Relaxed surfaces of Sc3C4 (P4/mnc)

Miller indices refer to the conventional cell with roughly a = 7.5 Å, c = 15.1 Å. A slab's termination, or an adsorbate's site, needn't be the most stable one. Unless it was free, the lattice is the bulk crystal's, which may come from another functional.

A (100) slab (40 C and 30 Sc atoms), relaxed in RPBE:
70
Lattice="7.5757 0 0 0 15.1914 0 0 0 23.2851" pbc="T T F"
C 6.56 0 7.602
Sc 6.673 2.097 7.591
Sc 6.673 13.095 7.591
C 4.49 2.443 8.201
C 4.49 12.748 8.201
Sc 4.497 0 8.375
C 4.845 3.703 8.544
C 4.845 11.489 8.544
C 2.365 0 9.146
Sc 2.276 2.157 9.065
C 5.317 4.817 9.097
Sc 5.561 7.596 9.122
C 5.317 10.375 9.097
Sc 2.276 13.035 9.065
C 0.139 6.939 9.539
C 0.139 8.252 9.539
C 0.062 2.405 9.564
C 0.062 12.787 9.564
Sc 0.035 0 9.657
Sc 7.531 4.754 9.924
Sc 7.531 10.437 9.924
Sc 5.404 2.228 10.435
Sc 5.404 12.963 10.435
C 5.307 0 10.588
Sc 2.193 7.596 10.62
C 2.286 5.051 10.653
C 2.286 10.141 10.653
C 2.619 3.796 10.974
C 4.598 7.596 11.012
C 2.619 11.395 10.974
C 3.024 2.498 11.19
C 3.024 12.694 11.19
Sc 3.077 0 11.263
Sc 4.531 5.429 11.286
Sc 4.531 9.762 11.286
Sc 0.743 2.167 11.999
Sc 6.864 7.596 12.022
Sc 0.743 13.025 11.999
C 6.812 5.098 12.095
C 6.812 10.093 12.095
C 0.81 0 12.273
C 6.407 3.8 12.311
C 6.407 11.392 12.311
C 6.074 2.545 12.632
C 6.074 12.646 12.632
Sc 5.981 0 12.666
C 1.52 7.596 12.697
Sc 1.616 5.368 12.85
Sc 1.616 9.824 12.85
Sc 3.743 2.841 13.361
Sc 3.743 12.35 13.361
Sc 3.822 7.596 13.628
C 3.927 0.656 13.746
C 3.85 5.191 13.721
C 3.85 10 13.721
C 3.927 14.535 13.746
C 6.153 7.596 14.139
Sc 1.773 0 14.163
C 1.53 2.779 14.188
Sc 6.064 5.439 14.22
Sc 6.064 9.753 14.22
C 1.53 12.413 14.188
C 1.057 3.893 14.741
C 1.057 11.298 14.741
Sc 0.709 7.596 14.91
C 0.702 5.152 15.085
C 0.702 10.039 15.085
Sc 2.885 5.499 15.694
C 2.772 7.596 15.683
Sc 2.885 9.692 15.694

A (100) slab with C added as an adsorbate (41 C and 30 Sc atoms), relaxed in RPBE with the first 43 atoms held:
71
Lattice="7.5757 0 0 0 15.1914 0 0 0 23.2851" pbc="T T F"
Sc 6.673 2.097 6.341
Sc 6.673 13.095 6.341
C 6.56 0 6.352
C 4.49 2.443 6.951
C 4.49 12.748 6.951
Sc 4.497 0 7.125
C 4.845 3.703 7.294
C 4.845 11.489 7.294
Sc 2.276 2.157 7.815
C 5.317 4.817 7.847
C 5.317 10.375 7.847
Sc 2.276 13.035 7.815
C 2.365 0 7.896
Sc 5.561 7.596 7.872
C 0.062 2.405 8.314
C 0.139 6.939 8.289
C 0.139 8.252 8.289
C 0.062 12.787 8.314
Sc 0.035 0 8.407
Sc 7.531 4.754 8.674
Sc 7.531 10.437 8.674
Sc 5.404 2.228 9.185
Sc 5.404 12.963 9.185
C 5.307 0 9.338
C 2.286 5.051 9.403
Sc 2.193 7.596 9.37
C 2.286 10.141 9.403
C 2.619 3.796 9.724
C 2.619 11.395 9.724
C 4.598 7.596 9.762
C 3.024 2.498 9.94
C 3.024 12.694 9.94
Sc 3.077 0 10.013
Sc 4.531 5.429 10.036
Sc 4.531 9.762 10.036
Sc 0.743 2.167 10.749
Sc 0.743 13.025 10.749
C 6.812 5.098 10.845
Sc 6.864 7.596 10.772
C 6.812 10.093 10.845
C 0.81 0 11.023
C 6.407 3.8 11.061
C 6.407 11.392 11.061
Sc 5.98 0.005 11.42
C 6.1 2.534 11.383
C 6.088 12.651 11.39
C 1.551 7.583 11.544
Sc 1.592 5.373 11.574
Sc 1.596 9.816 11.583
Sc 3.81 2.804 12.044
Sc 3.757 12.395 12.066
C 3.959 0.668 12.448
C 3.819 5.148 12.469
Sc 3.836 7.579 12.467
C 3.839 9.986 12.458
C 3.901 14.542 12.492
Sc 1.818 0.26 12.924
C 6.124 7.56 12.931
C 1.608 12.147 12.922
Sc 6.042 5.399 12.958
Sc 6.044 9.732 12.966
C 1.58 2.682 13.057
C 0.955 3.806 13.434
C 0.9 11.159 13.466
Sc 0.687 7.555 13.699
C 0.639 5.075 13.767
C 0.588 9.912 13.868
Sc 2.832 4.831 14.329
Sc 2.833 10.288 14.306
C 2.881 6.925 14.953
C 2.903 8.197 14.958

A (100) slab (40 C and 30 Sc atoms), relaxed in RPBE with the first 43 atoms held:
70
Lattice="7.5757 0 0 0 15.1914 0 0 0 23.2851" pbc="T T F"
Sc 6.673 2.097 6.341
Sc 6.673 13.095 6.341
C 6.56 0 6.352
C 4.49 2.443 6.951
C 4.49 12.748 6.951
Sc 4.497 0 7.125
C 4.845 3.703 7.294
C 4.845 11.489 7.294
Sc 2.276 2.157 7.815
C 5.317 4.817 7.847
C 5.317 10.375 7.847
Sc 2.276 13.035 7.815
C 2.365 0 7.896
Sc 5.561 7.596 7.872
C 0.062 2.405 8.314
C 0.139 6.939 8.289
C 0.139 8.252 8.289
C 0.062 12.787 8.314
Sc 0.035 0 8.407
Sc 7.531 4.754 8.674
Sc 7.531 10.437 8.674
Sc 5.404 2.228 9.185
Sc 5.404 12.963 9.185
C 5.307 0 9.338
C 2.286 5.051 9.403
Sc 2.193 7.596 9.37
C 2.286 10.141 9.403
C 2.619 3.796 9.724
C 2.619 11.395 9.724
C 4.598 7.596 9.762
C 3.024 2.498 9.94
C 3.024 12.694 9.94
Sc 3.077 0 10.013
Sc 4.531 5.429 10.036
Sc 4.531 9.762 10.036
Sc 0.743 2.167 10.749
Sc 0.743 13.025 10.749
C 6.812 5.098 10.845
Sc 6.864 7.596 10.772
C 6.812 10.093 10.845
C 0.81 0 11.023
C 6.407 3.8 11.061
C 6.407 11.392 11.061
Sc 5.982 0 11.416
C 6.079 2.542 11.383
C 1.517 7.584 11.444
C 6.071 12.645 11.382
Sc 1.618 5.373 11.593
Sc 1.616 9.824 11.602
Sc 3.769 2.832 12.099
Sc 3.726 12.336 12.12
Sc 3.823 7.579 12.375
C 3.947 0.648 12.473
C 3.847 5.167 12.461
C 3.859 9.969 12.472
C 3.901 14.528 12.531
Sc 1.779 0.223 12.921
C 6.152 7.563 12.885
C 1.527 12.216 12.852
C 1.542 2.651 13.004
Sc 6.063 5.414 12.966
Sc 6.062 9.725 12.974
C 1.08 3.811 13.48
C 1.026 11.175 13.498
Sc 0.708 7.562 13.662
C 0.715 5.071 13.802
C 0.675 9.929 13.881
Sc 2.89 5.458 14.434
C 2.775 7.55 14.429
Sc 2.88 9.646 14.449

A (100) slab with O added as an adsorbate (40 C, 1 O and 30 Sc atoms), relaxed in RPBE with the first 43 atoms held:
71
Lattice="7.5757 0 0 0 15.1914 0 0 0 23.2851" pbc="T T F"
Sc 6.673 2.097 6.341
Sc 6.673 13.095 6.341
C 6.56 0 6.352
C 4.49 2.443 6.951
C 4.49 12.748 6.951
Sc 4.497 0 7.125
C 4.845 3.703 7.294
C 4.845 11.489 7.294
Sc 2.276 2.157 7.815
C 5.317 4.817 7.847
C 5.317 10.375 7.847
Sc 2.276 13.035 7.815
C 2.365 0 7.896
Sc 5.561 7.596 7.872
C 0.062 2.405 8.314
C 0.139 6.939 8.289
C 0.139 8.252 8.289
C 0.062 12.787 8.314
Sc 0.035 0 8.407
Sc 7.531 4.754 8.674
Sc 7.531 10.437 8.674
Sc 5.404 2.228 9.185
Sc 5.404 12.963 9.185
C 5.307 0 9.338
C 2.286 5.051 9.403
Sc 2.193 7.596 9.37
C 2.286 10.141 9.403
C 2.619 3.796 9.724
C 2.619 11.395 9.724
C 4.598 7.596 9.762
C 3.024 2.498 9.94
C 3.024 12.694 9.94
Sc 3.077 0 10.013
Sc 4.531 5.429 10.036
Sc 4.531 9.762 10.036
Sc 0.743 2.167 10.749
Sc 0.743 13.025 10.749
C 6.812 5.098 10.845
Sc 6.864 7.596 10.772
C 6.812 10.093 10.845
C 0.81 0 11.023
C 6.407 3.8 11.061
C 6.407 11.392 11.061
Sc 5.978 0.003 11.417
C 6.081 2.542 11.385
C 6.077 12.649 11.36
C 1.521 7.584 11.452
Sc 1.613 5.37 11.59
Sc 1.581 9.834 11.592
Sc 3.774 2.831 12.092
Sc 3.743 12.352 12.2
Sc 3.818 7.544 12.396
C 3.821 9.924 12.424
C 3.944 0.656 12.466
C 3.846 5.15 12.458
C 3.893 14.536 12.537
C 1.498 12.144 12.804
Sc 1.778 0.257 12.923
C 6.148 7.539 12.898
C 1.544 2.639 13.011
Sc 6.058 5.394 12.966
Sc 6.097 9.708 13.007
C 1.076 3.799 13.478
C 1.014 11.13 13.497
O 4.364 10.816 13.592
Sc 0.705 7.526 13.67
C 0.71 5.056 13.8
C 0.669 9.887 13.908
Sc 2.89 5.412 14.432
C 2.787 7.5 14.435
Sc 2.842 9.604 14.484

A (100) slab with CO added as an adsorbate (41 C, 1 O and 30 Sc atoms), relaxed in RPBE with the first 43 atoms held:
72
Lattice="7.5757 0 0 0 15.1914 0 0 0 23.2851" pbc="T T F"
Sc 6.673 2.097 6.341
Sc 6.673 13.095 6.341
C 6.56 0 6.352
C 4.49 2.443 6.951
C 4.49 12.748 6.951
Sc 4.497 0 7.125
C 4.845 3.703 7.294
C 4.845 11.489 7.294
Sc 2.276 2.157 7.815
C 5.317 4.817 7.847
C 5.317 10.375 7.847
Sc 2.276 13.035 7.815
C 2.365 0 7.896
Sc 5.561 7.596 7.872
C 0.062 2.405 8.314
C 0.139 6.939 8.289
C 0.139 8.252 8.289
C 0.062 12.787 8.314
Sc 0.035 0 8.407
Sc 7.531 4.754 8.674
Sc 7.531 10.437 8.674
Sc 5.404 2.228 9.185
Sc 5.404 12.963 9.185
C 5.307 0 9.338
C 2.286 5.051 9.403
Sc 2.193 7.596 9.37
C 2.286 10.141 9.403
C 2.619 3.796 9.724
C 2.619 11.395 9.724
C 4.598 7.596 9.762
C 3.024 2.498 9.94
C 3.024 12.694 9.94
Sc 3.077 0 10.013
Sc 4.531 5.429 10.036
Sc 4.531 9.762 10.036
Sc 0.743 2.167 10.749
Sc 0.743 13.025 10.749
C 6.812 5.098 10.845
Sc 6.864 7.596 10.772
C 6.812 10.093 10.845
C 0.81 0 11.023
C 6.407 3.8 11.061
C 6.407 11.392 11.061
Sc 5.985 -0.001 11.415
C 6.069 2.546 11.384
C 6.08 12.65 11.381
C 1.516 7.605 11.455
Sc 1.611 5.361 11.603
Sc 1.618 9.828 11.606
Sc 3.727 2.852 12.113
Sc 3.771 12.355 12.095
Sc 3.833 7.613 12.258
C 3.855 10.014 12.443
C 3.89 0.66 12.531
C 3.863 5.238 12.472
C 3.945 14.543 12.469
C 1.534 3.025 12.852
C 6.104 7.629 12.862
Sc 1.771 14.922 12.927
Sc 6.055 5.472 12.984
Sc 6.044 9.783 12.985
C 1.554 12.526 12.994
C 1.034 4.056 13.513
C 1.069 11.373 13.488
Sc 0.663 7.636 13.636
C 0.699 10.126 13.818
C 0.697 5.305 13.896
C 2.72 7.658 14.353
Sc 2.961 9.772 14.444
Sc 2.947 5.525 14.456
C 3.707 7.69 15.339
O 4.241 8.774 15.875

A (100) slab with N added as an adsorbate (40 C, 1 N and 30 Sc atoms), relaxed in RPBE with the first 43 atoms held:
71
Lattice="7.5757 0 0 0 15.1914 0 0 0 23.2851" pbc="T T F"
Sc 6.673 2.097 6.341
Sc 6.673 13.095 6.341
C 6.56 0 6.352
C 4.49 2.443 6.951
C 4.49 12.748 6.951
Sc 4.497 0 7.125
C 4.845 3.703 7.294
C 4.845 11.489 7.294
Sc 2.276 2.157 7.815
C 5.317 4.817 7.847
C 5.317 10.375 7.847
Sc 2.276 13.035 7.815
C 2.365 0 7.896
Sc 5.561 7.596 7.872
C 0.062 2.405 8.314
C 0.139 6.939 8.289
C 0.139 8.252 8.289
C 0.062 12.787 8.314
Sc 0.035 0 8.407
Sc 7.531 4.754 8.674
Sc 7.531 10.437 8.674
Sc 5.404 2.228 9.185
Sc 5.404 12.963 9.185
C 5.307 0 9.338
C 2.286 5.051 9.403
Sc 2.193 7.596 9.37
C 2.286 10.141 9.403
C 2.619 3.796 9.724
C 2.619 11.395 9.724
C 4.598 7.596 9.762
C 3.024 2.498 9.94
C 3.024 12.694 9.94
Sc 3.077 0 10.013
Sc 4.531 5.429 10.036
Sc 4.531 9.762 10.036
Sc 0.743 2.167 10.749
Sc 0.743 13.025 10.749
C 6.812 5.098 10.845
Sc 6.864 7.596 10.772
C 6.812 10.093 10.845
C 0.81 0 11.023
C 6.407 3.8 11.061
C 6.407 11.392 11.061
C 6.079 12.652 11.346
Sc 5.995 0.002 11.409
C 6.077 2.542 11.377
C 1.519 7.578 11.439
Sc 1.616 5.379 11.601
Sc 1.617 9.84 11.605
Sc 3.766 2.842 12.092
Sc 3.767 12.308 12.293
C 3.84 5.132 12.447
Sc 3.816 7.56 12.396
C 3.823 9.938 12.421
C 3.95 0.657 12.487
C 3.897 14.549 12.563
C 1.469 12.152 12.799
Sc 1.762 0.256 12.928
C 6.156 7.524 12.879
C 1.54 2.619 13.01
Sc 6.051 5.401 12.973
Sc 6.112 9.736 13.035
C 1.071 3.783 13.477
C 1.009 11.13 13.5
N 4.343 10.738 13.561
Sc 0.71 7.539 13.672
C 0.7 5.036 13.797
C 0.679 9.887 13.919
Sc 2.883 5.401 14.433
C 2.791 7.468 14.42
Sc 2.861 9.61 14.514

A (100) slab with N added as an adsorbate (40 C, 1 N and 30 Sc atoms), relaxed in RPBE with the first 43 atoms held:
71
Lattice="7.5757 0 0 0 15.1914 0 0 0 23.2851" pbc="T T F"
Sc 6.673 2.097 6.341
Sc 6.673 13.095 6.341
C 6.56 0 6.352
C 4.49 2.443 6.951
C 4.49 12.748 6.951
Sc 4.497 0 7.125
C 4.845 3.703 7.294
C 4.845 11.489 7.294
Sc 2.276 2.157 7.815
C 5.317 4.817 7.847
C 5.317 10.375 7.847
Sc 2.276 13.035 7.815
C 2.365 0 7.896
Sc 5.561 7.596 7.872
C 0.062 2.405 8.314
C 0.139 6.939 8.289
C 0.139 8.252 8.289
C 0.062 12.787 8.314
Sc 0.035 0 8.407
Sc 7.531 4.754 8.674
Sc 7.531 10.437 8.674
Sc 5.404 2.228 9.185
Sc 5.404 12.963 9.185
C 5.307 0 9.338
C 2.286 5.051 9.403
Sc 2.193 7.596 9.37
C 2.286 10.141 9.403
C 2.619 3.796 9.724
C 2.619 11.395 9.724
C 4.598 7.596 9.762
C 3.024 2.498 9.94
C 3.024 12.694 9.94
Sc 3.077 0 10.013
Sc 4.531 5.429 10.036
Sc 4.531 9.762 10.036
Sc 0.743 2.167 10.749
Sc 0.743 13.025 10.749
C 6.812 5.098 10.845
Sc 6.864 7.596 10.772
C 6.812 10.093 10.845
C 0.81 0 11.023
C 6.407 3.8 11.061
C 6.407 11.392 11.061
Sc 5.978 0.003 11.419
C 6.087 2.539 11.389
C 6.078 12.647 11.391
C 1.527 7.582 11.489
Sc 1.61 5.373 11.593
Sc 1.61 9.82 11.601
Sc 3.778 2.822 12.09
Sc 3.735 12.356 12.108
Sc 3.873 7.581 12.248
C 3.946 0.656 12.458
C 3.834 5.191 12.462
C 3.846 9.941 12.462
C 3.896 14.533 12.508
Sc 1.79 0.232 12.921
C 6.087 7.562 12.877
C 1.564 12.187 12.894
C 1.566 2.679 13.039
Sc 6.055 5.413 12.964
Sc 6.056 9.723 12.973
C 1.07 3.832 13.498
C 1.012 11.154 13.514
Sc 0.656 7.556 13.631
C 0.703 5.094 13.818
C 0.657 9.907 13.894
Sc 2.917 5.346 14.399
Sc 2.897 9.774 14.394
C 2.633 7.556 14.543
N 3.76 7.525 15.116

A (100) slab with H added as an adsorbate (40 C, 1 H and 30 Sc atoms), relaxed in RPBE with the first 43 atoms held:
71
Lattice="7.5757 0 0 0 15.1914 0 0 0 23.2851" pbc="T T F"
Sc 6.673 2.097 6.341
Sc 6.673 13.095 6.341
C 6.56 0 6.352
C 4.49 2.443 6.951
C 4.49 12.748 6.951
Sc 4.497 0 7.125
C 4.845 3.703 7.294
C 4.845 11.489 7.294
Sc 2.276 2.157 7.815
C 5.317 4.817 7.847
C 5.317 10.375 7.847
Sc 2.276 13.035 7.815
C 2.365 0 7.896
Sc 5.561 7.596 7.872
C 0.062 2.405 8.314
C 0.139 6.939 8.289
C 0.139 8.252 8.289
C 0.062 12.787 8.314
Sc 0.035 0 8.407
Sc 7.531 4.754 8.674
Sc 7.531 10.437 8.674
Sc 5.404 2.228 9.185
Sc 5.404 12.963 9.185
C 5.307 0 9.338
C 2.286 5.051 9.403
Sc 2.193 7.596 9.37
C 2.286 10.141 9.403
C 2.619 3.796 9.724
C 2.619 11.395 9.724
C 4.598 7.596 9.762
C 3.024 2.498 9.94
C 3.024 12.694 9.94
Sc 3.077 0 10.013
Sc 4.531 5.429 10.036
Sc 4.531 9.762 10.036
Sc 0.743 2.167 10.749
Sc 0.743 13.025 10.749
C 6.812 5.098 10.845
Sc 6.864 7.596 10.772
C 6.812 10.093 10.845
C 0.81 0 11.023
C 6.407 3.8 11.061
C 6.407 11.392 11.061
C 6.075 2.546 11.394
C 6.085 12.65 11.393
Sc 5.972 15.189 11.421
C 1.535 7.609 11.489
Sc 1.601 5.362 11.579
Sc 1.601 9.824 11.568
Sc 3.742 2.833 12.105
Sc 3.781 12.37 12.089
Sc 3.849 7.613 12.349
C 3.893 0.659 12.505
C 3.85 5.236 12.475
C 3.838 10.012 12.466
C 3.943 14.534 12.454
C 1.544 2.996 12.875
C 6.132 7.63 12.928
Sc 1.793 14.965 12.92
Sc 6.062 5.46 12.967
Sc 6.066 9.787 12.959
C 1.545 12.54 13.032
C 1.011 4.032 13.495
C 1.077 11.375 13.475
Sc 0.717 7.632 13.671
C 0.722 10.105 13.789
C 0.669 5.286 13.873
Sc 2.858 5.437 14.391
Sc 2.871 9.827 14.386
C 2.785 7.636 14.581
H 3.584 7.643 15.377

A (100) slab with O added as an adsorbate (40 C, 1 O and 30 Sc atoms), relaxed in r2SCAN with the first 43 atoms held:
71
Lattice="7.5023 0 0 0 15.0341 0 0 0 23.2037" pbc="T T F"
Sc 6.605 2.079 6.338
Sc 6.605 12.955 6.338
C 6.496 0 6.355
C 4.444 2.413 6.955
C 4.444 12.621 6.955
Sc 4.448 0 7.118
C 4.791 3.663 7.291
C 4.791 11.371 7.291
Sc 2.255 2.144 7.802
C 5.263 4.766 7.835
Sc 5.509 7.517 7.845
C 5.263 10.268 7.835
Sc 2.255 12.891 7.802
C 2.341 0 7.893
C 0.059 2.38 8.303
C 0.133 6.866 8.282
C 0.133 8.168 8.282
C 0.059 12.654 8.303
Sc 0.037 0 8.391
Sc 7.464 4.702 8.643
Sc 7.464 10.332 8.643
Sc 5.351 2.208 9.163
Sc 5.351 12.826 9.163
C 5.261 0 9.315
Sc 2.169 7.517 9.32
C 2.265 4.988 9.365
C 2.265 10.046 9.365
C 2.601 3.749 9.69
C 4.554 7.517 9.726
C 2.601 11.285 9.69
C 3.001 2.465 9.911
C 3.001 12.569 9.911
Sc 3.051 0 9.99
Sc 4.488 5.368 9.996
Sc 4.488 9.666 9.996
Sc 0.737 2.149 10.708
Sc 6.802 7.517 10.713
Sc 0.737 12.885 10.708
C 6.752 5.052 10.793
C 6.752 9.982 10.793
C 0.802 0 10.977
C 6.352 3.768 11.014
C 6.352 11.266 11.014
C 6.03 2.52 11.326
C 6.003 12.504 11.324
Sc 5.96 0.003 11.368
C 1.477 7.528 11.355
Sc 1.61 5.314 11.509
Sc 1.602 9.707 11.563
C 3.722 5.261 12.075
Sc 3.683 12.168 12.079
Sc 3.792 7.473 12.259
Sc 3.914 2.918 12.45
C 3.829 9.891 12.388
C 3.929 0.635 12.464
C 3.867 14.388 12.511
C 6.104 7.448 12.807
C 1.499 12.061 12.76
Sc 1.731 0.276 12.882
C 1.532 2.583 12.938
Sc 6.009 9.577 12.928
Sc 5.92 5.218 13.004
C 1.093 3.755 13.391
C 1.013 11.036 13.427
Sc 0.721 7.402 13.596
C 0.753 5.004 13.692
C 0.678 9.802 13.807
O 4.607 3.932 14.078
Sc 3.025 5.261 14.255
C 2.801 7.434 14.285
Sc 2.868 9.49 14.377

A (100) slab with O added as an adsorbate (40 C, 1 O and 30 Sc atoms), relaxed in r2SCAN with the first 43 atoms held:
71
Lattice="7.5023 0 0 0 15.0341 0 0 0 23.2037" pbc="T T F"
Sc 6.605 2.079 6.338
Sc 6.605 12.955 6.338
C 6.496 0 6.355
C 4.444 2.413 6.955
C 4.444 12.621 6.955
Sc 4.448 0 7.118
C 4.791 3.663 7.291
C 4.791 11.371 7.291
Sc 2.255 2.144 7.802
C 5.263 4.766 7.835
Sc 5.509 7.517 7.845
C 5.263 10.268 7.835
Sc 2.255 12.891 7.802
C 2.341 0 7.893
C 0.059 2.38 8.303
C 0.133 6.866 8.282
C 0.133 8.168 8.282
C 0.059 12.654 8.303
Sc 0.037 0 8.391
Sc 7.464 4.702 8.643
Sc 7.464 10.332 8.643
Sc 5.351 2.208 9.163
Sc 5.351 12.826 9.163
C 5.261 0 9.315
Sc 2.169 7.517 9.32
C 2.265 4.988 9.365
C 2.265 10.046 9.365
C 2.601 3.749 9.69
C 4.554 7.517 9.726
C 2.601 11.285 9.69
C 3.001 2.465 9.911
C 3.001 12.569 9.911
Sc 3.051 0 9.99
Sc 4.488 5.368 9.996
Sc 4.488 9.666 9.996
Sc 0.737 2.149 10.708
Sc 6.802 7.517 10.713
Sc 0.737 12.885 10.708
C 6.752 5.052 10.793
C 6.752 9.982 10.793
C 0.802 0 10.977
C 6.352 3.768 11.014
C 6.352 11.266 11.014
C 6.013 2.52 11.333
C 6.004 12.504 11.323
Sc 5.958 0.005 11.367
C 1.487 7.517 11.351
Sc 1.627 5.312 11.541
Sc 1.607 9.706 11.564
Sc 3.763 2.856 12.09
C 3.756 5.157 12.127
Sc 3.683 12.165 12.079
Sc 3.799 7.471 12.268
C 3.905 0.618 12.404
C 3.823 9.896 12.367
C 3.869 14.375 12.527
C 6.106 7.482 12.79
C 1.5 12.064 12.753
Sc 1.727 0.276 12.886
C 1.557 2.595 12.898
Sc 6.002 9.587 12.93
Sc 5.896 5.223 13.131
C 1.101 3.759 13.389
C 1.006 11.044 13.422
Sc 0.716 7.412 13.6
C 0.754 4.99 13.694
C 0.664 9.816 13.808
Sc 3.087 5.299 14.337
C 2.788 7.49 14.256
Sc 2.86 9.523 14.368
O 4.843 4.581 14.635

A (100) slab (40 C and 30 Sc atoms), relaxed in r2SCAN with the first 43 atoms held:
70
Lattice="7.5023 0 0 0 15.0341 0 0 0 23.2037" pbc="T T F"
Sc 6.605 2.079 6.338
Sc 6.605 12.955 6.338
C 6.496 0 6.355
C 4.444 2.413 6.955
C 4.444 12.621 6.955
Sc 4.448 0 7.118
C 4.791 3.663 7.291
C 4.791 11.371 7.291
Sc 2.255 2.144 7.802
C 5.263 4.766 7.835
Sc 5.509 7.517 7.845
C 5.263 10.268 7.835
Sc 2.255 12.891 7.802
C 2.341 0 7.893
C 0.059 2.38 8.303
C 0.133 6.866 8.282
C 0.133 8.168 8.282
C 0.059 12.654 8.303
Sc 0.037 0 8.391
Sc 7.464 4.702 8.643
Sc 7.464 10.332 8.643
Sc 5.351 2.208 9.163
Sc 5.351 12.826 9.163
C 5.261 0 9.315
Sc 2.169 7.517 9.32
C 2.265 4.988 9.365
C 2.265 10.046 9.365
C 2.601 3.749 9.69
C 4.554 7.517 9.726
C 2.601 11.285 9.69
C 3.001 2.465 9.911
C 3.001 12.569 9.911
Sc 3.051 0 9.99
Sc 4.488 5.368 9.996
Sc 4.488 9.666 9.996
Sc 0.737 2.149 10.708
Sc 6.802 7.517 10.713
Sc 0.737 12.885 10.708
C 6.752 5.052 10.793
C 6.752 9.982 10.793
C 0.802 0 10.977
C 6.352 3.768 11.014
C 6.352 11.266 11.014
C 6.022 2.526 11.34
C 6.013 12.503 11.339
Sc 5.921 0 11.385
C 1.509 7.507 11.388
Sc 1.601 5.314 11.534
Sc 1.6 9.727 11.544
Sc 3.735 2.807 12.05
Sc 3.698 12.207 12.068
Sc 3.787 7.502 12.311
C 3.901 0.644 12.404
C 3.808 5.115 12.393
C 3.819 9.87 12.404
C 3.862 14.378 12.455
C 6.091 7.487 12.807
C 1.507 12.105 12.789
Sc 1.761 0.196 12.865
C 1.525 2.637 12.925
Sc 6.004 5.353 12.899
Sc 6.005 9.636 12.905
C 1.06 3.78 13.403
C 1.011 11.069 13.421
Sc 0.696 7.484 13.589
C 0.705 5.03 13.719
C 0.671 9.83 13.792
C 2.748 7.475 14.348
Sc 2.858 5.398 14.356
Sc 2.85 9.555 14.37

A (100) slab (40 C and 30 Sc atoms), relaxed in HSE06+D4 with the first 43 atoms held:
70
Lattice="7.5023 0 0 0 15.0341 0 0 0 23.2037" pbc="T T F"
Sc 6.605 2.079 6.338
Sc 6.605 12.955 6.338
C 6.496 0 6.355
C 4.444 2.413 6.955
C 4.444 12.621 6.955
Sc 4.448 0 7.118
C 4.791 3.663 7.291
C 4.791 11.371 7.291
Sc 2.255 2.144 7.802
C 5.263 4.766 7.835
Sc 5.509 7.517 7.845
C 5.263 10.268 7.835
Sc 2.255 12.891 7.802
C 2.341 0 7.893
C 0.059 2.38 8.303
C 0.133 6.866 8.282
C 0.133 8.168 8.282
C 0.059 12.654 8.303
Sc 0.037 0 8.391
Sc 7.464 4.702 8.643
Sc 7.464 10.332 8.643
Sc 5.351 2.208 9.163
Sc 5.351 12.826 9.163
C 5.261 0 9.315
Sc 2.169 7.517 9.32
C 2.265 4.988 9.365
C 2.265 10.046 9.365
C 2.601 3.749 9.69
C 4.554 7.517 9.726
C 2.601 11.285 9.69
C 3.001 2.465 9.911
C 3.001 12.569 9.911
Sc 3.051 0 9.99
Sc 4.488 5.368 9.996
Sc 4.488 9.666 9.996
Sc 0.737 2.149 10.708
Sc 6.802 7.517 10.713
Sc 0.737 12.885 10.708
C 6.752 5.052 10.793
C 6.752 9.982 10.793
C 0.802 0 10.977
C 6.352 3.768 11.014
C 6.352 11.266 11.014
C 6.021 2.534 11.327
C 6.021 12.5 11.327
Sc 5.907 0 11.37
C 1.501 7.517 11.365
Sc 1.591 5.319 11.515
Sc 1.591 9.715 11.515
Sc 3.713 2.813 12.04
Sc 3.713 12.221 12.04
Sc 3.786 7.517 12.268
C 3.878 0.653 12.369
C 3.816 5.139 12.361
C 3.816 9.895 12.361
C 3.878 14.381 12.369
Sc 1.782 0 12.83
C 1.518 2.782 12.832
C 6.09 7.517 12.788
C 1.518 12.252 12.832
Sc 5.998 5.392 12.881
Sc 5.998 9.642 12.881
C 1.037 3.873 13.379
C 1.037 11.161 13.379
Sc 0.694 7.517 13.549
C 0.688 5.117 13.715
C 0.688 9.917 13.715
Sc 2.852 5.454 14.311
C 2.743 7.517 14.293
Sc 2.852 9.58 14.311

A (100) slab with O added as an adsorbate (40 C, 1 O and 30 Sc atoms), relaxed in HSE06+D4 with the first 43 atoms held:
71
Lattice="7.5023 0 0 0 15.0341 0 0 0 23.2037" pbc="T T F"
Sc 6.605 2.079 6.338
Sc 6.605 12.955 6.338
C 6.496 0 6.355
C 4.444 2.413 6.955
C 4.444 12.621 6.955
Sc 4.448 0 7.118
C 4.791 3.663 7.291
C 4.791 11.371 7.291
Sc 2.255 2.144 7.802
C 5.263 4.766 7.835
Sc 5.509 7.517 7.845
C 5.263 10.268 7.835
Sc 2.255 12.891 7.802
C 2.341 0 7.893
C 0.059 2.38 8.303
C 0.133 6.866 8.282
C 0.133 8.168 8.282
C 0.059 12.654 8.303
Sc 0.037 0 8.391
Sc 7.464 4.702 8.643
Sc 7.464 10.332 8.643
Sc 5.351 2.208 9.163
Sc 5.351 12.826 9.163
C 5.261 0 9.315
Sc 2.169 7.517 9.32
C 2.265 4.988 9.365
C 2.265 10.046 9.365
C 2.601 3.749 9.69
C 4.554 7.517 9.726
C 2.601 11.285 9.69
C 3.001 2.465 9.911
C 3.001 12.569 9.911
Sc 3.051 0 9.99
Sc 4.488 5.368 9.996
Sc 4.488 9.666 9.996
Sc 0.737 2.149 10.708
Sc 6.802 7.517 10.713
Sc 0.737 12.885 10.708
C 6.752 5.052 10.793
C 6.752 9.982 10.793
C 0.802 0 10.977
C 6.352 3.768 11.014
C 6.352 11.266 11.014
C 6.035 2.526 11.307
C 1.47 7.528 11.326
C 6.008 12.499 11.304
Sc 5.951 0.005 11.353
Sc 1.609 5.329 11.486
Sc 1.597 9.694 11.545
C 3.72 5.263 12.041
Sc 3.679 12.17 12.062
Sc 3.791 7.469 12.218
C 3.833 9.889 12.347
C 3.928 0.647 12.401
Sc 3.909 2.925 12.405
C 3.86 14.398 12.442
C 1.504 12.038 12.719
C 6.11 7.447 12.773
Sc 1.756 0.283 12.853
C 1.527 2.59 12.909
Sc 5.997 9.549 12.912
Sc 5.906 5.233 12.979
C 1.081 3.757 13.356
C 1.014 11.023 13.388
Sc 0.718 7.394 13.558
C 0.746 5.003 13.651
C 0.672 9.797 13.769
O 4.596 3.945 14.037
Sc 3.023 5.266 14.203
C 2.795 7.432 14.229
Sc 2.864 9.465 14.327
